Relaxed structures from a DFT study of these cases:
- an As dangling bond (backed by one Al, one Ga and one In) with added OH near the interface of Al2O3 on As-terminated In0.5Ga0.5As(001)
- an As dangling bond (backed by one Al, one Ga and one In) near the interface of Al2O3 on As-terminated In0.5Ga0.5As(001)

They can include metastable forms and reference structures, such as a clean host or a free molecule. Learned potentials proposed many of the starting structures, and made any amorphous part.

A periodic cell (Al58As56Ga24H4In24O82), relaxed in r2SCAN:
248
Lattice="11.849 0 0 0 11.7451 0 -0.5169 -0.4714 31.2563" pbc="T T T"
As 1.035 0.766 0.244
As 7.925 2.039 0.265
As 3.737 4.128 0.282
As 8.15 7.703 0.27
As 10.674 4.792 0.406
As 0.726 6.428 0.533
As 3.509 9.316 0.604
As 9.626 9.67 0.657
In 5.82 8.646 1.546
In 11.782 2.709 1.596
Ga 2.698 11.432 1.635
Ga 8.493 11.715 1.748
In 5.74 3.048 1.75
Ga 9.048 5.912 1.877
In 11.73 8.561 1.886
Ga 2.595 5.488 2.055
As 4.147 1.294 3.033
As 10.078 1.319 3.126
As 7.457 4.41 3.175
As 4.195 7.083 3.152
As 7.243 10.124 3.222
As 1.425 10.09 3.306
As 1.312 4.006 3.441
As 10.161 7.27 3.531
Ga 8.718 2.781 4.611
Ga 2.858 2.645 4.726
In 5.74 5.686 4.727
Ga 2.827 8.571 4.661
In 5.665 11.629 4.665
In 11.606 11.569 4.681
Ga 8.656 8.722 4.78
In 11.681 5.633 4.867
As 7.336 1.321 6.105
As 4.136 10.093 6.146
As 1.427 1.229 6.169
As 4.181 4.162 6.182
As 10.011 4.181 6.221
As 1.475 7.156 6.193
As 7.301 7.201 6.193
As 10.051 10.142 6.221
In 11.693 2.735 7.632
Ga 2.813 5.663 7.623
Ga 8.666 5.716 7.644
In 11.679 8.626 7.641
Ga 2.772 11.521 7.647
Ga 8.686 11.624 7.624
In 5.776 2.734 7.671
In 5.729 8.673 7.673
As 4.151 1.259 9.113
As 10.069 1.298 9.095
As 1.423 4.237 9.089
As 7.324 4.259 9.132
As 4.141 7.144 9.091
As 10.05 7.171 9.106
As 1.416 10.087 9.133
As 7.344 10.157 9.108
Ga 2.791 2.768 10.544
Ga 8.731 2.792 10.541
In 5.764 -0.16 10.629
In 5.703 5.709 10.609
In 11.635 5.673 10.564
Ga 2.777 8.581 10.567
Ga 8.701 8.682 10.574
In 11.663 11.582 10.575
As 1.393 1.358 12.008
As 7.375 1.385 12.038
As 1.37 7.139 12.026
As 7.311 7.206 12.025
As 4.186 10.021 12.01
As 4.125 4.209 12.077
As 10.082 4.182 12.065
As 10.081 10.138 12.062
Ga 2.8 -0.18 13.317
Ga 8.667 5.693 13.415
Ga 8.77 -0.037 13.495
Ga 2.678 5.644 13.502
In -0.179 8.634 13.524
In -0.157 2.769 13.619
In 5.805 2.823 13.575
In 5.759 8.621 13.618
As 4.144 1.23 14.798
As 1.43 10.236 14.831
As 4.01 7.094 14.947
As 9.974 7.125 14.882
As 7.421 10.261 14.902
As 7.325 4.41 15.066
As 10.133 1.324 15.16
As 1.392 4.23 15.159
Ga 2.855 8.846 16.28
Ga 8.79 8.769 16.323
In 5.632 -0.212 16.38
Ga 2.789 2.505 16.421
Ga 8.705 2.922 16.474
In 11.532 5.778 16.492
In -0.084 -0.244 16.635
In 5.528 5.71 16.592
As 0.76 7.965 17.513
As 6.588 7.97 17.512
H 8.426 0.323 17.747
As 2.13 0.571 17.797
As 7.321 1.363 17.773
As 4.566 3.504 17.765
As 10.644 9.452 17.939
As 4.668 9.594 17.868
As 9.982 4.523 18.249
H 1.082 7.672 18.965
Al 3.014 3.986 19.434
O 9.63 -0.211 19.736
O 1.413 4.7 19.739
O 6.889 5.924 19.823
Al -0.16 3.784 19.856
Al 6.93 7.878 19.904
O 0.009 1.999 19.954
Al 8.642 5.74 19.976
Al 1.584 1.095 20.079
Al 7.476 1.778 20.196
O 6.957 9.655 20.168
O 4.549 0.401 20.303
O 8.78 7.517 20.402
Al 10.417 1.088 20.494
O 9.144 2.369 20.519
O 3.829 5.202 20.546
Al 8.352 10.703 20.508
O 2.751 2.534 20.643
Al 5.65 10.865 20.617
Al 4.513 2.015 20.745
O 6.118 2.839 20.704
Al 5.484 5.784 20.872
O 7.151 0.201 20.957
Al 2.138 5.882 21.025
O 5.465 7.554 21.074
O 1.152 -0.072 21.286
O 2.644 7.56 21.387
O 11.155 3.9 21.585
O 8.753 4.996 21.609
O 0.392 6.433 21.576
Al 9.861 8.282 21.654
O -0.293 8.94 21.831
O 9.142 9.908 21.877
Al 9.345 3.359 22.014
Al 4.153 8.361 21.991
O 4.752 10.077 21.999
O 10.512 0.782 22.274
O 6.248 5.173 22.401
Al 1.091 7.896 22.365
Al 0.665 10.446 22.366
O 4.426 2.706 22.485
Al 6.191 3.373 22.459
O 1.992 4.807 22.487
O 7.807 2.593 22.646
Al 0.19 5.036 22.613
Al 2.725 3.244 22.738
Al 7.936 5.942 22.925
O 9.32 7.196 22.986
O 1.953 9.439 23.012
Al 9.75 10.896 23.212
Al 11.423 1.888 23.333
O 1.252 2.463 23.303
Al 4.811 11.022 23.561
O 5.904 0.791 23.735
O 10.107 3.039 23.675
O 4.119 7.754 23.695
O 11.427 10.772 23.816
O 8.494 0.075 24.014
Al 7.482 1.526 24.021
O 3.548 0.555 24.096
O 1.239 7.338 24.061
O 7.115 7.124 24.193
O 6.129 3.187 24.31
O 11.445 5.209 24.301
Al 4.648 1.98 24.429
O 8.316 4.898 24.399
O 6.159 10.06 24.351
Al 2.599 8.604 24.534
O 9.081 9.485 24.519
O 3.242 3.341 24.604
Al 8.833 7.762 24.614
Al 5.421 7.222 24.753
O 3.785 10.005 24.825
Al 9.966 4.33 24.901
O -0.028 1.444 25.013
Al 7.738 10.492 24.954
Al 6.692 4.643 25.132
Al 1.535 2.432 25.202
O 5.143 5.521 25.255
Al 0.827 6.115 25.29
Al -0.122 -0.245 25.396
Al 3.035 -0.26 25.651
O 7.898 1.694 25.825
Al 3.622 4.661 25.793
O 2.488 5.939 25.889
O 1.367 10.788 25.934
O 9.579 7.009 25.961
Al 5.342 9.888 25.965
O 0.992 3.73 26.228
O 2.479 1.343 26.256
O 4.954 2.002 26.257
O 5.377 8.133 26.28
O 2.241 8.486 26.287
O 10.329 0.066 26.484
O 9.867 3.487 26.45
Al 9.536 1.694 26.602
O 7.134 10.289 26.587
Al 6.559 2.344 26.798
O 6.807 4.11 26.782
O 0.32 6.738 26.877
O 4.431 11.141 26.855
Al 10.616 7.565 27.239
O 11.158 9.271 27.269
Al 1.152 9.593 27.331
O 3.527 3.906 27.441
Al 2.165 7.03 27.418
Al 3.508 2.079 27.522
Al 1.131 3.692 27.968
Al 5.249 7.653 28.005
Al 10.636 10.847 27.993
O 3.854 6.591 28.115
Al 9.708 3.73 28.31
Al 7.702 10.044 28.257
O 9.384 1.955 28.373
Al 6.745 4.833 28.396
O 6.587 6.575 28.433
O 8.382 8.476 28.39
O 0.477 11.154 28.378
O 6.899 2.074 28.475
O 1.854 2.143 28.576
O 1.796 8.469 28.635
Al 4.765 11.242 28.619
O -0.475 4.128 28.678
O 1.713 5.323 28.693
O 9.062 11.134 28.73
O 8.467 4.921 28.779
O 10.367 6.771 28.835
O 4.736 9.185 28.753
O 4.454 1.347 28.873
Al 3.661 5.015 28.937
O 6.558 11.208 28.994
Al 8.444 6.863 29.093
Al 8.005 0.833 29.222
O 2.993 11.047 29.166
Al 1.583 0.484 29.33
O 5.378 4.101 29.256
Al -0.057 5.745 29.362
Al 3.092 9.288 29.556
Al 5.628 2.357 29.74
H 9.522 9.406 30.48
O 3.762 5.433 30.714
H 3.181 6.135 31.062

A periodic cell (Al58As56Ga24H4In24O82, charge -1, net moment 1 μB), relaxed in r2SCAN:
248
Lattice="11.849 0 0 0 11.7451 0 -0.5169 -0.4714 31.2563" pbc="T T T"
As 3.648 3.981 0.041
As 7.943 1.999 0.284
As 8.117 7.719 0.265
As 1.701 1.456 0.39
As 10.627 4.807 0.425
As 0.695 6.43 0.49
As 3.517 9.466 0.674
As 9.606 9.662 0.655
In 5.624 3.027 1.604
In 5.812 8.721 1.616
In 11.708 2.805 1.722
Ga 2.849 11.55 1.74
Ga 8.48 11.714 1.73
Ga 2.701 5.491 1.759
Ga 9.008 5.927 1.884
In 11.737 8.549 1.864
As 10.078 1.284 3.138
As 7.386 4.377 3.079
As 4.186 7.082 3.08
As 4.254 1.33 3.155
As 1.414 10.147 3.254
As 7.283 10.149 3.259
As 1.439 4.119 3.364
As 10.166 7.276 3.523
Ga 8.7 2.811 4.558
Ga 2.831 8.593 4.586
Ga 2.872 2.703 4.714
In 5.736 5.695 4.66
In 5.729 11.633 4.742
In 11.628 11.573 4.701
In 11.743 5.649 4.814
Ga 8.685 8.725 4.789
As 7.382 1.361 6.128
As 4.13 10.092 6.128
As 1.442 1.268 6.15
As 4.195 4.206 6.174
As 10.03 4.209 6.154
As 1.491 7.199 6.165
As 7.295 7.2 6.158
As 10.061 10.158 6.231
Ga 8.709 -0.099 7.635
In 11.684 2.757 7.597
Ga 2.82 5.698 7.599
Ga 8.679 5.728 7.599
In 11.694 8.641 7.633
In 5.728 8.672 7.646
Ga 2.78 11.544 7.622
In 5.782 2.768 7.658
As 4.156 1.281 9.089
As 10.089 1.321 9.093
As 1.424 4.256 9.052
As 7.342 4.283 9.112
As 4.147 7.159 9.083
As 10.052 7.182 9.078
As 1.425 10.111 9.118
As 7.342 10.165 9.083
Ga 2.787 2.787 10.518
Ga 8.734 2.807 10.526
In 11.633 5.679 10.531
Ga 2.781 8.599 10.548
Ga 8.699 8.691 10.549
In -0.176 -0.149 10.57
In 5.766 -0.144 10.6
In 5.712 5.721 10.595
As 1.396 1.381 11.996
As 7.373 1.396 12.014
As 10.085 4.196 12.043
As 1.365 7.146 11.989
As 7.317 7.219 12.012
As 4.188 10.042 11.981
As 10.074 10.148 12.04
As 4.127 4.218 12.054
Ga 2.801 -0.168 13.295
Ga 8.668 5.694 13.401
Ga 8.759 -0.029 13.478
Ga 2.669 5.653 13.472
In -0.193 8.624 13.49
In -0.17 2.781 13.609
In 5.803 2.829 13.559
In 5.76 8.647 13.591
As 4.147 1.231 14.777
As 1.411 10.235 14.777
As 3.997 7.127 14.891
As 9.967 7.126 14.87
As 7.413 10.276 14.896
As 7.323 4.418 15.047
As 10.104 1.34 15.145
As 1.383 4.242 15.134
Ga 2.845 8.868 16.239
Ga 8.773 8.768 16.31
In 5.625 -0.198 16.386
Ga 2.793 2.514 16.395
Ga 8.678 2.929 16.491
In 5.5 5.741 16.53
In 11.521 5.775 16.489
In -0.108 -0.25 16.576
As 0.753 7.974 17.48
As 6.573 7.971 17.503
As 2.1 0.543 17.72
As 4.567 3.569 17.687
H 8.401 0.346 17.789
As 7.289 1.382 17.811
As 4.644 9.592 17.841
As 10.634 9.458 17.907
As 9.978 4.515 18.258
H 1.085 7.697 18.932
Al 3.023 3.954 19.396
O 9.623 -0.236 19.748
O 1.411 4.668 19.736
O 6.873 5.902 19.824
O -0.017 1.975 19.922
Al -0.161 3.758 19.866
Al 6.905 7.856 19.904
Al 1.565 1.066 20.005
Al 8.627 5.721 19.987
O 6.936 9.635 20.182
Al 7.423 1.766 20.261
O 4.529 0.337 20.387
O 2.766 2.448 20.404
O 8.763 7.501 20.389
Al 10.404 1.069 20.507
O 9.112 2.34 20.543
O 3.815 5.171 20.532
Al 8.342 10.681 20.514
Al 5.653 10.835 20.703
O 6.013 2.771 20.758
Al 4.41 1.941 20.858
Al 5.462 5.754 20.868
O 7.148 0.171 20.996
Al 2.129 5.851 21.005
O 5.44 7.526 21.073
O 1.134 -0.077 21.247
O 2.628 7.535 21.361
O 0.36 6.409 21.533
O 11.15 3.855 21.601
O 8.737 4.974 21.621
Al 9.839 8.261 21.647
O -0.313 8.934 21.762
O 9.121 9.884 21.884
Al 9.316 3.33 22.038
Al 4.13 8.324 22.011
O 4.751 10.028 22.057
O 10.532 0.768 22.287
Al 1.063 7.894 22.295
Al 0.64 10.439 22.332
O 6.216 5.134 22.397
O 4.294 2.741 22.536
Al 6.115 3.342 22.492
O 1.98 4.871 22.522
O 7.756 2.575 22.646
Al 0.162 5.033 22.608
Al 7.895 5.915 22.935
O 9.284 7.184 22.979
O 1.947 9.434 22.958
Al 2.738 3.428 23.083
Al 9.719 10.861 23.233
Al 11.44 1.897 23.338
O 1.246 2.57 23.401
Al 4.763 10.988 23.617
O 5.847 0.776 23.739
O 10.076 3 23.697
O 4.074 7.709 23.71
O 11.4 10.683 23.81
O 8.45 0.054 24.005
Al 7.432 1.505 24.03
O 1.12 7.396 24.004
O 3.514 0.519 24.166
O 7.07 7.122 24.161
O 6.092 3.133 24.334
O 11.354 5.213 24.272
O 8.265 4.866 24.407
O 6.109 10.043 24.409
Al 4.6 1.951 24.538
Al 2.546 8.574 24.51
O 9.037 9.477 24.522
Al 8.771 7.755 24.599
O 3.262 3.367 24.806
Al 5.39 7.201 24.793
Al 9.918 4.297 24.919
O 3.727 9.952 24.857
O -0.001 1.325 24.961
Al 7.697 10.483 24.977
Al 6.647 4.595 25.152
O 5.126 5.492 25.242
Al 0.646 6.223 25.229
Al 1.486 2.371 25.309
Al -0.148 -0.335 25.396
Al 3.004 -0.327 25.71
O 7.864 1.637 25.842
O 2.234 5.788 25.766
O 9.499 6.994 25.945
Al 5.317 9.802 26.033
O 1.325 10.725 26.024
Al 3.617 4.819 26.072
O 2.458 1.264 26.313
O 4.932 1.943 26.339
O 0.819 3.558 26.339
O 5.353 8.065 26.34
O 2.166 8.371 26.251
O 10.323 0.044 26.499
O 9.814 3.453 26.468
Al 9.502 1.66 26.628
O 7.126 10.244 26.614
Al 6.542 2.283 26.841
O 6.787 4.046 26.793
O 0.179 6.756 26.849
O 4.414 11.078 26.886
Al 2.06 6.868 27.349
Al 10.467 7.585 27.269
O 11.119 9.256 27.263
Al 1.117 9.46 27.343
Al 3.461 1.995 27.596
O 3.356 3.794 27.584
O 3.856 6.212 27.559
Al 1.175 3.644 28.023
Al 10.601 10.816 28.006
Al 5.086 7.428 28.129
Al 9.733 3.68 28.336
O 8.499 8.425 28.332
Al 7.689 9.957 28.266
O 9.363 1.909 28.396
Al 6.768 4.794 28.392
O 6.634 6.537 28.384
O 6.862 1.977 28.509
O 0.389 11.066 28.549
O 1.801 2.033 28.612
O 1.801 8.335 28.62
O 1.654 5.412 28.658
O 4.667 9.078 28.734
Al 4.73 11.138 28.654
O 9.026 11.082 28.742
O -0.461 4.083 28.75
O 8.479 4.86 28.796
O 10.326 6.726 28.847
O 4.425 1.253 28.934
O 6.526 11.083 29.041
Al 3.68 4.995 29.076
Al 8.423 6.814 29.077
O 2.94 10.938 29.152
Al 1.571 0.397 29.333
Al 7.966 0.756 29.251
O 5.425 4.066 29.261
Al -0.074 5.746 29.327
Al 3.065 9.169 29.573
Al 5.581 2.322 29.763
O 4.24 6.588 29.808
H 9.486 9.406 30.474
H 4.581 6.642 30.706

A periodic cell (Al58As56Ga24H4In24O82), relaxed in r2SCAN:
248
Lattice="11.849 0 0 0 11.7451 0 -0.5169 -0.4714 31.2563" pbc="T T T"
H 4.293 6.409 0.014
As 3.625 3.686 0.222
As 8.155 7.731 0.246
As 7.889 1.979 0.277
As 10.638 4.789 0.427
As 2.045 1.762 0.453
As 0.726 6.386 0.508
As 3.49 9.533 0.604
As 9.65 9.666 0.637
In 5.79 8.69 1.445
In 11.751 2.82 1.749
Ga 8.473 11.683 1.727
In 5.695 2.894 1.774
Ga 2.999 11.615 1.766
Ga 2.651 5.384 1.871
Ga 9.031 5.923 1.881
In 11.783 8.546 1.855
As 4.196 7.056 3.003
As 10.1 1.259 3.104
As 7.419 4.39 3.107
As 7.256 10.081 3.2
As 1.449 10.197 3.203
As 4.32 1.266 3.319
As 1.403 4.079 3.479
As 10.191 7.282 3.508
Ga 2.845 8.596 4.534
Ga 8.742 2.802 4.555
In 5.737 5.712 4.652
In 11.645 11.558 4.699
Ga 2.889 2.674 4.796
Ga 8.685 8.716 4.763
In 5.814 11.527 4.822
In 11.722 5.676 4.873
As 7.431 1.347 6.132
As 4.139 10.034 6.143
As 1.443 1.235 6.183
As 4.223 4.213 6.186
As 10.04 4.188 6.178
As 1.522 7.218 6.153
As 7.31 7.193 6.153
As 10.069 10.142 6.214
Ga 8.745 -0.11 7.646
In 11.7 2.745 7.626
Ga 2.838 5.704 7.604
Ga 8.681 5.714 7.607
In 11.709 8.641 7.631
Ga 2.797 11.51 7.636
In 5.811 2.752 7.656
In 5.748 8.639 7.672
As 4.178 1.265 9.08
As 10.11 1.305 9.114
As 1.443 4.258 9.054
As 7.355 4.268 9.121
As 4.162 7.139 9.104
As 10.068 7.171 9.07
As 1.439 10.093 9.132
As 7.362 10.156 9.082
Ga 2.808 2.777 10.513
Ga 8.749 2.795 10.537
In 11.647 5.675 10.538
Ga 8.718 8.681 10.549
In 5.784 -0.157 10.604
In 5.726 5.699 10.612
Ga 2.795 8.585 10.564
In -0.154 11.583 10.588
As 1.42 1.374 11.997
As 7.386 1.385 12.02
As 10.102 4.187 12.048
As 1.379 7.135 12.002
As 7.333 7.21 12.01
As 4.205 10.031 11.988
As 10.092 10.133 12.045
As 4.139 4.2 12.064
Ga 2.82 -0.177 13.301
Ga 8.683 5.689 13.402
Ga 8.776 -0.039 13.479
Ga 2.683 5.639 13.48
In -0.174 8.62 13.505
In -0.147 2.773 13.609
In 5.816 2.813 13.569
In 5.777 8.631 13.596
As 4.157 1.221 14.789
As 1.431 10.233 14.791
As 4.014 7.109 14.903
As 9.984 7.116 14.873
As 7.43 10.265 14.893
As 7.337 4.41 15.046
As 10.128 1.328 15.141
As 1.401 4.231 15.143
Ga 2.858 8.852 16.249
Ga 8.794 8.762 16.306
In 5.641 -0.214 16.382
Ga 2.801 2.5 16.406
Ga 8.702 2.922 16.474
In 5.518 5.718 16.543
In 11.538 5.767 16.49
In -0.092 11.491 16.592
As 0.766 7.965 17.486
As 6.592 7.959 17.487
As 4.579 3.538 17.711
H 8.424 0.337 17.772
As 2.11 0.547 17.753
As 7.313 1.373 17.786
As 4.668 9.58 17.847
As 10.648 9.449 17.911
As 9.988 4.507 18.251
H 1.097 7.685 18.937
Al 3.021 3.953 19.398
O 9.633 -0.235 19.735
O 1.415 4.67 19.733
O 6.892 5.889 19.808
O -0.014 1.986 19.948
Al -0.163 3.769 19.872
Al 6.931 7.852 19.878
Al 1.566 1.079 20.034
Al 8.642 5.713 19.977
Al 7.443 1.763 20.222
O 6.955 9.633 20.154
O 4.544 0.36 20.335
O 8.776 7.494 20.384
Al 10.408 1.065 20.504
O 2.76 2.473 20.478
O 3.825 5.166 20.53
Al 8.351 10.681 20.498
O 9.121 2.336 20.557
Al 5.659 10.841 20.636
O 6.056 2.784 20.749
Al 4.448 1.963 20.81
Al 5.479 5.749 20.846
O 7.153 0.174 20.968
Al 2.138 5.848 20.998
O 5.461 7.525 21.028
O 1.125 -0.059 21.277
O 2.642 7.542 21.312
O 0.378 6.411 21.537
O 11.147 3.887 21.605
O 8.742 4.973 21.617
Al 9.844 8.263 21.64
O -0.307 8.937 21.757
Al 4.152 8.34 21.926
O 9.122 9.885 21.875
Al 9.331 3.337 22.042
O 4.752 10.047 22.002
Al 1.087 7.909 22.248
O 10.516 0.735 22.288
Al 0.634 10.443 22.345
O 6.221 5.144 22.392
O 4.327 2.717 22.517
Al 6.136 3.349 22.486
O 1.994 4.856 22.515
Al 0.176 5.042 22.627
O 7.776 2.6 22.68
Al 2.713 3.348 22.95
Al 7.909 5.907 22.925
O 1.969 9.444 22.921
O 9.292 7.183 22.977
Al 9.723 10.872 23.216
Al 11.437 1.853 23.331
O 1.221 2.544 23.348
O 4.119 7.716 23.626
Al 4.756 11.011 23.564
O 5.845 0.793 23.714
O 10.115 3.002 23.705
O 11.388 10.645 23.829
O 8.463 0.071 24.013
Al 7.432 1.511 24.031
O 1.217 7.39 23.952
O 3.492 0.521 24.163
O 7.073 7.1 24.15
O 6.068 3.164 24.334
O 11.375 5.266 24.308
O 8.275 4.872 24.418
Al 2.638 8.56 24.422
O 6.122 10.075 24.352
Al 4.596 1.942 24.49
O 9.036 9.479 24.506
Al 8.77 7.759 24.588
O 3.213 3.318 24.725
Al 5.393 7.192 24.726
O 3.749 9.968 24.803
O 0.053 1.241 24.917
Al 9.939 4.303 24.918
Al 7.705 10.49 24.949
Al 6.637 4.619 25.152
O 5.073 5.504 25.245
Al 0.672 6.333 25.224
Al 1.482 2.315 25.262
Al -0.179 -0.384 25.435
Al 2.971 -0.367 25.719
O 7.821 1.665 25.843
Al 3.558 4.688 25.903
O 2.202 5.749 25.869
O 9.466 7.06 25.98
Al 5.324 9.844 25.958
O 1.278 10.59 26.06
O 2.418 8.264 26.165
O 2.416 1.221 26.334
O 4.894 1.958 26.3
O 0.803 3.512 26.285
O 5.396 8.097 26.254
O 10.309 0.115 26.514
O 9.788 3.475 26.473
Al 9.45 1.69 26.636
O 7.12 10.238 26.58
O 0.195 7.228 26.697
Al 6.493 2.316 26.832
O 6.736 4.089 26.811
O 4.406 11.066 26.858
Al 0.999 9.026 27.01
Al 10.296 7.787 27.339
Al 2.183 6.839 27.402
O 11.08 9.432 27.396
O 3.465 3.868 27.515
Al 3.441 2.045 27.562
O 3.896 6.36 27.826
Al 1.057 3.677 27.974
Al 5.16 7.572 27.965
Al 10.608 11.015 28.113
Al 7.694 9.979 28.231
Al 9.659 3.698 28.339
O 8.546 8.423 28.265
O 9.271 1.944 28.396
Al 6.709 4.834 28.416
O 6.58 6.592 28.437
O 6.791 1.994 28.501
O 1.525 5.43 28.531
O 1.759 8.336 28.52
O 1.848 2.19 28.602
Al 4.68 11.162 28.626
O 11.312 4.09 28.744
O 4.602 9.077 28.723
O 8.962 11.121 28.738
O 8.426 4.902 28.805
O 10.339 6.741 28.815
O 0.091 -0.138 28.939
O 4.382 1.271 28.904
Al 3.737 4.985 29.048
O 6.477 11.07 29
Al 8.423 6.82 29.099
O 2.863 11.008 29.099
Al 7.896 0.771 29.236
O 5.393 4.076 29.323
Al 1.583 0.57 29.368
Al -0.114 5.741 29.361
Al 2.951 9.243 29.478
Al 5.533 2.307 29.782
O 3.781 6.161 30.338
H 9.526 9.427 30.456
